Relaxed structures: I-43m Pd16S7(110) on Pm-3n Nb3Sn(110)

2 cells of Pd16S7(110) on 3 of Nb3Sn(110), with [001] along [1-11]; the film is strained by +2.3% and +2.3% in the plane and −2.4% along its normal. The learned potential PET-MAD placed the film on the substrate, for up to three pairs of terminations. DFT then relaxed up to 6 Å on each side of the interface, with the rest of the substrate held and the rest of the film rigid, and the same atoms of each slab alone.

The interface (72 Nb, 64 Pd, 28 S and 24 Sn atoms), relaxed in r2SCAN+rVV10:
188
Lattice="5.2912 7.4828 0 -10.5823 7.4828 0 0 0 40.32" pbc="T T F"
Sn -2.65 3.77 7.193
Sn 2.641 3.77 7.193
Sn -5.291 7.459 7.187
Sn 0.001 7.459 7.187
Sn -2.65 11.253 7.193
Sn -5.291 14.942 7.187
Nb -5.297 4.586 8.1
Nb -0.006 4.586 8.1
Nb -7.937 6.643 8.101
Nb -2.646 6.643 8.101
Nb 2.645 6.643 8.101
Nb -5.297 12.069 8.1
Nb -1.321 1.873 9.04
Nb 1.32 1.871 9.044
Nb -6.612 9.356 9.04
Nb -3.971 9.354 9.044
Nb -1.321 9.356 9.04
Nb 1.32 9.354 9.044
Nb -2.648 4.749 9.942
Nb 2.643 4.749 9.942
Nb -5.295 6.478 9.937
Nb -0.004 6.478 9.937
Nb -2.648 12.232 9.942
Nb -5.295 13.961 9.937
Sn -0.003 3.731 10.913
Sn -7.936 7.495 10.913
Sn -2.645 7.495 10.913
Sn 2.646 7.495 10.913
Sn -5.294 11.214 10.913
Sn -0.003 11.214 10.913
Nb -0.001 0.929 11.792
Nb -2.649 2.816 11.792
Nb -5.292 8.412 11.792
Nb -0.001 8.412 11.792
Nb -7.94 10.299 11.792
Nb -2.649 10.299 11.792
Nb -6.614 5.612 12.752
Nb -3.968 5.612 12.752
Nb -1.323 5.612 12.752
Nb 1.323 5.612 12.752
Nb 3.968 5.612 12.752
Nb -3.968 13.095 12.752
Nb 0 2.806 13.687
Nb -7.937 8.418 13.687
Nb -2.646 8.418 13.687
Nb 2.646 8.418 13.687
Nb -5.291 10.289 13.687
Nb 0 10.289 13.687
Sn 0 0 14.623
Sn -2.646 3.741 14.623
Sn 2.646 3.741 14.623
Sn -5.291 7.483 14.623
Sn 0 7.483 14.623
Sn -2.646 11.224 14.623
Nb -5.291 4.677 15.558
Nb 0 4.677 15.558
Nb -7.937 6.547 15.558
Nb -2.646 6.548 15.558
Nb 2.646 6.548 15.558
Nb -5.291 12.16 15.558
Nb -1.333 1.871 16.506
Nb 1.324 1.878 16.496
Nb -3.953 9.344 16.492
Nb -1.334 9.349 16.51
Nb -6.621 9.351 16.473
Nb 1.327 9.353 16.489
Nb -5.292 6.54 17.447
Nb -2.654 4.663 17.474
Nb 2.65 4.679 17.47
Nb 0.001 6.541 17.472
Nb -2.654 12.141 17.459
Nb -5.288 14.014 17.455
Sn -7.94 7.447 18.31
Sn -2.638 7.475 18.337
Sn 2.648 7.488 18.333
Sn -5.286 11.188 18.345
Sn -0.014 11.217 18.328
Sn -0.027 3.732 18.364
Nb -7.986 10.184 19.203
Nb 0.008 0.993 19.306
Nb -2.672 2.742 19.315
Nb -5.287 8.422 19.344
Nb 0.013 8.467 19.312
Nb -2.613 10.194 19.331
Nb -6.632 5.59 20.192
Nb -4 5.621 20.162
Nb -1.395 5.599 20.195
Nb 1.378 5.572 20.172
Nb -3.943 13.046 20.216
Nb -6.561 13.168 20.183
Nb -7.795 8.286 21.116
Nb -2.715 8.223 21.219
Nb 2.648 8.326 21.171
Nb -5.272 10.243 21.153
Nb -0.073 10.384 21.234
Nb 0.037 2.793 21.356
Pd -7.688 11.139 21.681
Pd -10.43 7.473 21.831
Pd -2.881 3.626 21.929
Pd 0.076 7.556 21.918
Pd -2.721 11.22 21.888
S -0.091 5.027 22.158
Pd -5.21 5.346 22.488
Pd 2.665 6.165 22.614
Pd -5.395 12.394 22.647
Pd -7.828 6.256 22.738
Pd -2.389 6.078 22.921
S -4.345 8.985 22.973
S -1.29 9.218 23.015
S -1.576 1.843 23.107
S -8.815 9.448 23.055
Pd -6.588 8.871 23.642
Pd 0.433 10.569 23.945
Pd 1.782 8.342 24.117
Pd 0.074 5.805 24.302
Pd 2.621 3.92 24.363
S -4.118 13.302 24.427
S -4.151 5.943 24.521
Pd 4.447 7.331 24.469
Pd -3.028 10.244 24.556
Pd -0.247 3.007 24.677
S 2.316 6.133 24.994
Pd -6.416 5.179 25.056
Pd -0.929 8.293 25.145
Pd -2.735 4.153 25.173
Pd -8.946 8.358 25.17
Pd -5.301 11.422 25.312
Pd -4.567 8.135 25.365
S -2.207 11.146 26.57
S -3.038 2.341 26.72
S 0.401 3.749 26.715
Pd 1.226 7.446 26.737
Pd 0.026 10.502 26.738
Pd -0.955 5.606 26.795
Pd 3.694 5.689 26.797
Pd -6.782 7.466 26.818
S -2.359 7.451 26.81
S -5.806 9.718 26.792
Pd -7.998 10.489 26.824
Pd -3.55 13.074 26.804
Pd -4.353 5.684 26.867
S -10.367 7.457 26.878
Pd -4.264 8.332 28.169
Pd 3.672 8.333 28.169
Pd -2.694 4.028 28.317
Pd -8.852 8.371 28.309
Pd -0.915 8.371 28.309
Pd -5.339 11.511 28.317
S -5.704 6.303 28.629
S 2.233 6.303 28.629
Pd -0.082 3.02 28.805
Pd -2.727 10.503 28.805
Pd -5.381 4.125 29.346
Pd 2.556 4.125 29.346
Pd -7.862 5.878 29.348
Pd 0.075 5.878 29.348
S -2.12 5.515 29.921
S -7.638 9.416 29.91
S 0.299 9.416 29.91
S -4.766 12.998 29.921
Pd 0.004 0.188 30.335
Pd -2.785 2.158 30.334
Pd -2.642 7.671 30.335
Pd -5.431 9.641 30.334
Pd -5.249 6.943 30.758
Pd 2.688 6.943 30.758
S -0.566 2.338 30.915
S -3.211 9.821 30.915
Pd -3.547 4.658 31.492
Pd -7.971 7.791 31.487
Pd -0.034 7.791 31.487
Pd -6.193 12.141 31.492
Pd 1.479 2.813 31.866
Pd -0.808 4.427 31.861
Pd -1.167 10.296 31.866
Pd -3.454 11.91 31.861
Pd -6.327 5.431 32.814
Pd 1.609 5.431 32.814
Pd -2.748 6.871 32.89
Pd -6.167 9.287 32.886
Pd 1.769 9.287 32.886
Pd -5.394 14.354 32.89
S -4.97 7.357 33.048
S 2.967 7.357 33.048
S -4.791 3.698 33.161
S -8.478 6.297 33.151
S -0.542 6.297 33.151
S -7.437 11.181 33.161

The strained slab of I-43m Pd16S7(110) alone (64 Pd and 28 S atoms), relaxed in r2SCAN+rVV10:
92
Lattice="5.2912 7.4828 0 -10.5823 7.4828 0 0 0 25.6" pbc="T T F"
S -8.131 10.472 7.026
Pd 1.081 4.779 7.386
S -0.885 5.983 7.438
S -1.621 9.999 7.745
Pd -6.76 12.12 8.031
Pd -0.318 8.19 8.067
Pd -2.26 12.22 8.051
Pd 0.724 1.973 8.228
Pd 2.378 7.032 8.225
S -1.606 1.533 8.418
Pd -1.508 3.87 8.351
S -4.531 12.671 8.443
Pd -8.584 7.074 8.608
Pd -5.795 7.039 8.783
S -4.91 9.225 8.818
Pd -7.179 9.404 8.839
Pd 0.166 10.925 8.892
Pd -2.575 6.465 9.034
Pd 0.098 6.027 9.704
S -4.49 5.436 9.759
Pd 1.842 3.968 9.879
Pd -2.468 10.25 9.911
Pd -5.784 14.101 9.885
Pd 1.716 8.986 9.977
S 2.328 6.174 10.342
Pd -5.083 11.228 10.275
Pd -0.813 2.185 10.562
Pd -6.675 5.301 10.631
Pd -2.814 4.096 10.678
Pd -3.992 8.176 10.662
Pd -0.922 8.309 10.739
Pd -8.887 8.477 10.768
S 0.341 3.633 11.984
S -2.4 11.18 12.004
S -10.43 7.491 12.138
Pd -6.654 7.618 12.111
S -5.784 9.861 12.142
Pd -0.108 10.572 12.143
Pd -3.771 13.107 12.065
S -3.187 2.291 12.166
Pd -0.994 5.494 12.153
Pd -4.425 5.747 12.158
Pd 3.668 5.667 12.227
Pd 1.215 7.314 12.156
S -2.387 7.369 12.218
Pd -7.971 10.545 12.237
Pd -4.291 8.335 13.543
Pd 3.645 8.335 13.543
Pd -2.721 4.031 13.692
Pd -8.879 8.373 13.684
Pd -0.942 8.373 13.684
Pd -5.366 11.514 13.692
S -5.731 6.306 14.003
S 2.206 6.306 14.003
Pd -0.109 3.023 14.179
Pd -2.754 10.506 14.179
Pd -5.408 4.128 14.72
Pd 2.529 4.128 14.72
Pd -7.889 5.88 14.722
Pd 0.048 5.88 14.722
S -2.147 5.518 15.295
S -7.665 9.418 15.284
S 0.272 9.418 15.284
S -4.793 13.001 15.295
Pd -0.023 0.191 15.709
Pd -2.812 2.16 15.708
Pd -2.669 7.674 15.709
Pd -5.458 9.643 15.708
Pd -5.276 6.946 16.133
Pd 2.661 6.946 16.133
S -0.593 2.341 16.29
S -3.238 9.824 16.29
Pd -3.574 4.661 16.867
Pd -7.998 7.793 16.861
Pd -0.061 7.793 16.861
Pd -6.22 12.144 16.867
Pd 1.452 2.816 17.24
Pd -0.835 4.43 17.235
Pd -1.194 10.299 17.24
Pd -3.481 11.913 17.235
Pd -6.354 5.433 18.188
Pd 1.583 5.434 18.188
Pd -2.775 6.874 18.264
Pd -6.194 9.29 18.26
Pd 1.742 9.29 18.26
Pd -5.421 14.357 18.264
S -4.997 7.359 18.422
S 2.94 7.359 18.422
S -4.818 3.701 18.535
S -8.505 6.3 18.525
S -0.569 6.3 18.525
S -7.464 11.184 18.535

The interface (72 Nb, 64 Pd, 28 S and 24 Sn atoms), relaxed in r2SCAN+rVV10:
188
Lattice="5.2912 7.4828 0 -10.5823 7.4828 0 0 0 40.32" pbc="T T F"
Sn -2.65 3.77 7.182
Sn 2.641 3.77 7.182
Sn -5.291 7.459 7.176
Sn 0.001 7.459 7.176
Sn -2.65 11.253 7.182
Sn -5.291 14.942 7.176
Nb -5.297 4.586 8.089
Nb -0.006 4.586 8.089
Nb -7.937 6.643 8.091
Nb -2.646 6.643 8.091
Nb 2.645 6.643 8.091
Nb -5.297 12.069 8.089
Nb -1.321 1.873 9.029
Nb 1.32 1.871 9.033
Nb -6.612 9.356 9.029
Nb -3.971 9.354 9.033
Nb -1.321 9.356 9.029
Nb 1.32 9.354 9.033
Nb -2.648 4.749 9.931
Nb 2.643 4.749 9.931
Nb -5.295 6.478 9.926
Nb -0.004 6.478 9.926
Nb -2.648 12.232 9.931
Nb -5.295 13.961 9.926
Sn -0.003 3.731 10.902
Sn -7.936 7.495 10.902
Sn -2.645 7.495 10.902
Sn 2.646 7.495 10.902
Sn -5.294 11.214 10.902
Sn -0.003 11.214 10.902
Nb -0.001 0.929 11.781
Nb -2.649 2.816 11.781
Nb -5.292 8.412 11.781
Nb -0.001 8.412 11.781
Nb -7.94 10.299 11.781
Nb -2.649 10.299 11.781
Nb -6.614 5.612 12.741
Nb -3.968 5.612 12.741
Nb -1.323 5.612 12.741
Nb 1.323 5.612 12.741
Nb 3.968 5.612 12.741
Nb -3.968 13.095 12.741
Nb 0 2.806 13.677
Nb -7.937 8.418 13.677
Nb -2.646 8.418 13.677
Nb 2.646 8.418 13.677
Nb -5.291 10.289 13.677
Nb 0 10.289 13.677
Sn 0 0 14.612
Sn -2.646 3.741 14.612
Sn 2.646 3.741 14.612
Sn -5.291 7.483 14.612
Sn 0 7.483 14.612
Sn -2.646 11.224 14.612
Nb -5.291 4.677 15.547
Nb 0 4.677 15.547
Nb -7.937 6.547 15.547
Nb -2.646 6.548 15.547
Nb 2.646 6.548 15.547
Nb -5.291 12.16 15.547
Nb -1.304 1.886 16.488
Nb -6.628 9.348 16.492
Nb -9.255 9.354 16.479
Nb -3.975 9.363 16.468
Nb -1.319 9.363 16.483
Nb 1.327 9.378 16.488
Nb 2.641 4.713 17.442
Nb 0.013 6.544 17.426
Nb -2.655 12.143 17.438
Nb -2.624 4.678 17.463
Nb -5.292 6.548 17.452
Nb -5.297 14.026 17.46
Sn -5.306 3.786 18.349
Sn -7.93 7.414 18.312
Sn -2.65 7.492 18.297
Sn 2.643 7.504 18.333
Sn -5.309 11.216 18.336
Sn 0.015 3.748 18.379
Nb -0.009 8.547 19.164
Nb -7.943 10.147 19.232
Nb 0.021 0.97 19.306
Nb -2.654 2.739 19.267
Nb -5.297 8.456 19.314
Nb -2.678 10.188 19.261
Nb -3.926 5.634 20.163
Nb 1.31 5.712 20.242
Nb 4.005 5.669 20.188
Nb -1.332 5.758 20.202
Nb -6.632 5.601 20.301
Nb -3.947 13.014 20.266
Nb -7.991 8.082 21.132
Nb -2.474 8.329 21.191
Nb 2.586 8.373 21.242
Nb -5.561 10.364 21.215
Nb 0.27 2.725 21.292
S 2.618 3.881 21.384
S 0.08 7.711 21.429
Nb 0.015 10.364 21.392
S -2.572 11.096 21.513
Pd -2.429 3.617 21.725
Pd -0.001 0.026 21.943
Pd -5.139 7.616 21.937
S -0.355 4.798 22.25
S -5.141 5.124 22.325
Pd 2.823 6.195 22.638
Pd -2.887 6.121 22.694
Pd -5.268 12.405 22.694
Pd -8.069 6.12 22.891
S -6.804 9.081 22.9
Pd -1.17 1.899 23.474
Pd 1.478 9.734 23.517
Pd -2.375 9.837 23.465
Pd -8.998 9.373 23.663
Pd -0.387 7.978 23.769
Pd -5.116 9.904 24.101
Pd 0.694 5.487 24.171
S -10.387 7.556 24.455
S -2.576 7.635 24.514
Pd -4.667 4.642 24.565
Pd -7.161 11.848 24.633
Pd -1.933 5.42 25.13
Pd 3.326 7.213 25.104
Pd -4.75 7.304 25.052
Pd -4.505 12.9 25.14
S -6.989 6.91 25.279
S -1.4 3.219 25.453
S 1.154 7.139 25.628
S -3.805 10.816 25.666
Pd 0.817 3.485 26.041
Pd -7.212 9.141 26.015
Pd 0.749 9.339 26.109
Pd -1.612 11.125 26.129
Pd -9.84 8.21 26.581
Pd -1.931 8.223 26.613
S -4.768 4.062 26.783
S -7.588 11.336 26.788
Pd -1.901 1.697 27.111
Pd -8.061 6.044 27.113
Pd -0.124 6.044 27.113
Pd -4.546 9.18 27.111
Pd -3.471 6.004 27.256
Pd -6.117 13.487 27.256
Pd -0.165 3.262 28.625
Pd -7.172 8.211 28.627
Pd 0.765 8.211 28.627
Pd -2.81 10.745 28.625
Pd -3.469 3.332 28.664
Pd -5.989 5.118 28.658
S -1.581 5.126 28.685
Pd 1.948 5.118 28.658
S -4.937 7.506 28.689
S 3 7.506 28.689
S -9.38 8.881 28.66
S -1.443 8.881 28.66
Pd -6.114 10.815 28.664
S -4.227 12.609 28.685
Pd -3.53 5.919 30.132
Pd -6.175 13.402 30.132
Pd -1.853 1.727 30.257
Pd -8.05 6.097 30.25
Pd -0.113 6.097 30.25
Pd -4.499 9.21 30.257
S -4.929 3.946 30.465
S -7.575 11.428 30.465
Pd -9.902 8.135 30.721
Pd -1.965 8.135 30.721
Pd 0.815 3.526 31.106
Pd -7.237 9.221 31.109
Pd 0.7 9.221 31.109
Pd -1.831 11.008 31.106
S -1.35 3.301 31.896
S -6.731 7.098 31.886
S 1.206 7.098 31.886
S -3.995 10.784 31.896
Pd -1.907 5.452 32.3
Pd -4.516 7.293 32.296
Pd 3.42 7.293 32.296
Pd -4.553 12.934 32.3
Pd -4.566 4.448 32.615
Pd -7.212 11.931 32.615
S -10.247 7.649 32.972
S -2.311 7.649 32.972
Pd -2.902 2.246 33.096
Pd -7.201 5.285 33.093
Pd 0.736 5.285 33.093
Pd -5.548 9.729 33.096
Pd -8.88 9.584 33.167
Pd -0.944 9.584 33.167

The strained slab of I-43m Pd16S7(110) alone (64 Pd and 28 S atoms), relaxed in r2SCAN+rVV10:
92
Lattice="5.2912 7.4828 0 -10.5823 7.4828 0 0 0 24" pbc="T T F"
S 0.288 3.976 6.469
S -6.67 8.903 6.461
S 1.266 8.903 6.461
S -2.358 11.458 6.469
S -4.135 5.11 6.556
S -6.78 12.593 6.556
Pd -1.901 4.613 6.838
Pd -5.343 7.051 6.844
Pd 2.593 7.051 6.844
Pd -4.546 12.096 6.838
Pd -8.12 10.692 6.946
Pd -0.184 10.692 6.947
Pd -0.023 2.142 7.789
Pd -8.285 7.994 7.791
Pd -0.348 7.994 7.791
Pd -2.669 9.624 7.788
Pd -2.779 2.364 8.141
Pd -7.165 5.465 8.146
Pd 0.772 5.465 8.146
Pd -5.425 9.847 8.141
S -10.347 7.525 8.786
S -2.411 7.525 8.786
Pd -4.393 4.732 8.873
Pd -7.039 12.214 8.873
Pd -1.834 5.366 9.394
Pd -4.64 7.355 9.398
Pd 3.297 7.355 9.398
Pd -4.479 12.849 9.394
S -1.386 3.196 9.771
S -6.836 7.051 9.779
S 1.101 7.051 9.779
S -4.031 10.679 9.771
Pd 0.823 3.591 10.3
Pd -7.198 9.266 10.304
Pd 0.738 9.266 10.304
Pd -1.822 11.074 10.3
Pd -9.848 8.234 10.88
Pd -1.911 8.234 10.88
S -4.91 3.995 10.988
S -7.556 11.478 10.988
Pd -1.901 1.72 11.394
Pd -8.061 6.067 11.396
Pd -0.124 6.067 11.396
Pd -4.546 9.203 11.394
Pd -3.471 6.028 11.539
Pd -6.117 13.511 11.539
Pd -0.165 3.286 12.908
Pd -3.469 3.356 12.947
Pd -5.989 5.141 12.941
Pd 1.948 5.141 12.941
Pd -7.172 8.234 12.91
Pd 0.765 8.234 12.91
S -9.38 8.904 12.943
S -1.443 8.904 12.943
Pd -6.114 10.838 12.947
Pd -2.81 10.768 12.908
S -1.581 5.149 12.968
S -4.937 7.529 12.971
S 3 7.529 12.971
S -4.227 12.632 12.968
Pd -3.53 5.942 14.415
Pd -6.176 13.425 14.415
Pd -1.853 1.75 14.54
Pd -8.05 6.121 14.533
Pd -0.113 6.121 14.533
Pd -4.499 9.233 14.54
S -4.929 3.969 14.748
S -7.575 11.452 14.748
Pd -9.902 8.158 15.003
Pd -1.965 8.158 15.003
Pd 0.815 3.549 15.389
Pd -7.237 9.244 15.392
Pd 0.7 9.244 15.392
Pd -1.831 11.032 15.389
S -1.35 3.324 16.179
S -6.731 7.121 16.169
S 1.206 7.121 16.169
S -3.995 10.807 16.179
Pd -1.907 5.475 16.583
Pd -4.516 7.316 16.579
Pd 3.42 7.316 16.579
Pd -4.553 12.958 16.583
Pd -4.566 4.471 16.898
Pd -7.212 11.954 16.898
S -10.247 7.673 17.255
S -2.311 7.673 17.255
Pd -2.903 2.269 17.378
Pd -7.201 5.308 17.375
Pd 0.736 5.308 17.375
Pd -8.881 9.608 17.45
Pd -0.944 9.608 17.45
Pd -5.548 9.752 17.378

The interface (72 Nb, 64 Pd, 28 S and 24 Sn atoms), relaxed in r2SCAN+rVV10:
188
Lattice="5.2912 7.4828 0 -10.5823 7.4828 0 0 0 40.32" pbc="T T F"
Sn -5.291 7.468 6.918
Sn 0 7.468 6.918
Sn -5.291 14.951 6.918
Nb -7.938 6.739 7.906
Nb -2.646 6.739 7.906
Nb 2.645 6.74 7.906
Nb -5.287 4.641 7.962
Nb 0.004 4.641 7.962
Nb -5.287 12.124 7.962
Nb -1.318 1.856 8.844
Nb -9.265 9.336 8.846
Nb -6.609 9.339 8.844
Nb -3.974 9.336 8.846
Nb -1.318 9.339 8.844
Nb 1.317 9.336 8.846
Nb -2.647 4.736 9.54
Nb 2.644 4.736 9.54
Nb -2.647 12.219 9.54
Nb -5.294 6.48 9.674
Nb -0.002 6.48 9.674
Nb -5.294 13.963 9.674
Sn -5.292 3.742 10.696
Sn -0.001 3.742 10.696
Sn -7.937 7.477 10.693
Sn -2.646 7.477 10.693
Sn 2.645 7.477 10.693
Sn -5.292 11.225 10.696
Nb 0 0.944 11.535
Nb -2.648 2.832 11.516
Nb -5.292 8.427 11.535
Nb 0 8.427 11.535
Nb -7.939 10.315 11.516
Nb -2.648 10.315 11.516
Nb -6.614 5.612 12.503
Nb -3.968 5.612 12.503
Nb -1.323 5.612 12.503
Nb 1.323 5.612 12.503
Nb 3.968 5.612 12.503
Nb -3.968 13.095 12.503
Nb 0 2.806 13.439
Nb -7.937 8.418 13.439
Nb -2.646 8.418 13.439
Nb 2.646 8.418 13.439
Nb -5.291 10.289 13.439
Nb 0 10.289 13.439
Sn 0 0 14.374
Sn -2.646 3.741 14.374
Sn 2.646 3.741 14.374
Sn -5.291 7.483 14.374
Sn 0 7.483 14.374
Sn -2.646 11.224 14.374
Nb -5.291 4.677 15.309
Nb 0 4.677 15.309
Nb -7.937 6.547 15.309
Nb -2.646 6.548 15.309
Nb 2.646 6.548 15.309
Nb -5.291 12.16 15.309
Nb -1.334 1.873 16.227
Nb -9.246 9.346 16.243
Nb -3.975 9.378 16.245
Nb -1.333 9.366 16.236
Nb 1.325 9.372 16.237
Nb -6.61 9.362 16.25
Nb -2.679 4.675 17.21
Nb 2.633 4.657 17.229
Nb -5.3 6.553 17.225
Nb -0.02 6.552 17.215
Nb -2.641 12.194 17.212
Nb -5.255 14.048 17.234
Sn 2.643 7.473 18.008
Sn -0.017 3.702 18.105
Sn -2.647 7.509 18.057
Sn -7.931 7.566 18.124
Sn -5.282 11.25 18.102
Sn -0.01 11.156 18.151
Nb -2.626 2.659 19.019
Nb -5.253 8.525 19.027
Nb -2.689 10.232 19.044
Nb -0.038 0.944 19.054
Nb 0.002 8.402 19.12
Nb -7.912 10.297 19.23
Nb -3.987 5.636 19.848
Nb -6.628 5.653 19.848
Nb 1.235 5.693 19.778
Nb -1.39 5.625 19.914
Nb -6.587 13.127 19.869
Nb -3.95 13.153 19.988
Nb -0.037 2.673 20.936
Nb 2.629 8.14 20.854
Nb -2.594 8.31 20.941
Nb -5.396 10.418 20.949
Nb -8.12 8.602 21.259
Nb -0.019 9.898 21.313
Pd -5.238 7.521 21.454
Sn -2.663 3.698 21.581
Pd 5.13 7.355 21.736
Sn -2.592 11.172 21.724
Pd -0.044 7.2 21.758
Sn 2.297 4.254 21.855
Pd -5.419 4.895 22.185
Pd -7.672 6.371 22.361
Pd -2.898 6.218 22.509
Pd -0.4 4.709 22.627
Pd -4.598 12.432 22.752
S 1.598 8.731 22.931
S -6.242 9.115 22.942
S 1.034 1.805 23.323
Pd -1.35 1.902 23.296
Pd -3.859 9.206 23.296
S -1.514 9.158 23.536
S 3.822 6.162 23.689
Pd -3.846 3.448 23.848
Pd -6.654 11.237 23.762
S -4.5 5.631 24.264
Pd 1.617 5.421 24.35
Pd -9.265 7.244 24.443
Pd -1.153 7.06 24.463
Pd -6.766 5.25 24.669
S -0.615 4.871 25.029
Pd -6.586 8.206 25.031
Pd 1.362 8.167 25.114
S -3.727 12.468 25.118
Pd -8.483 10.216 25.374
Pd -3.902 7.379 25.534
Pd 4.035 7.476 25.527
Pd -0.498 10.211 25.477
Pd -2.096 2.943 25.742
Pd -4.918 10.381 25.663
S -7.023 11.179 26.926
S -4.303 3.727 27.034
Pd 2.285 5.629 27.012
Pd -2.564 11.319 27.049
Pd -5.006 13.062 27.045
Pd 0.186 3.879 27.052
Pd -2.345 5.518 27.079
Pd -5.663 5.619 27.107
S -7.06 7.427 27.071
S 0.865 7.396 27.118
Pd -1.307 8.109 27.071
Pd -9.234 8.158 27.08
S -3.463 8.978 27.114
S -0.809 1.505 27.175
Pd -2.391 2.922 28.474
Pd -5.037 10.404 28.474
Pd -3.956 7.234 28.615
Pd 3.98 7.234 28.615
Pd -8.392 10.358 28.623
Pd -0.455 10.358 28.623
S -0.957 4.955 28.935
S -3.603 12.438 28.935
Pd -6.571 8.232 29.11
Pd 1.366 8.232 29.11
Pd -6.733 5.376 29.651
Pd 1.204 5.377 29.651
Pd -9.212 7.131 29.654
Pd -1.276 7.131 29.654
S 0.979 1.839 30.227
S -4.537 5.741 30.215
S 3.4 5.741 30.215
S -1.666 9.322 30.227
Pd -1.227 1.612 30.641
Pd -4.013 3.585 30.64
Pd -3.872 9.095 30.641
Pd -6.659 11.068 30.64
Pd -1.409 4.313 31.064
Pd -4.055 11.796 31.064
S -6.089 8.915 31.221
S 1.848 8.915 31.221
Pd 1.312 3.47 31.798
Pd -3.116 6.597 31.793
Pd -1.334 10.953 31.798
Pd -5.761 14.08 31.793
Pd -5.855 6.83 32.172
Pd 2.082 6.83 32.172
Pd -8.14 8.447 32.167
Pd -0.203 8.447 32.167
Pd -0.343 5.834 33.12
Pd -2.989 13.316 33.12
Pd -0.508 1.979 33.196
Pd -3.925 4.398 33.191
Pd -3.154 9.462 33.196
Pd -6.571 11.88 33.191
S -1.706 3.912 33.354
S -4.352 11.395 33.354
S -6.134 4.963 33.466
S 1.802 4.963 33.466
S -9.814 7.573 33.457
S -1.877 7.573 33.457
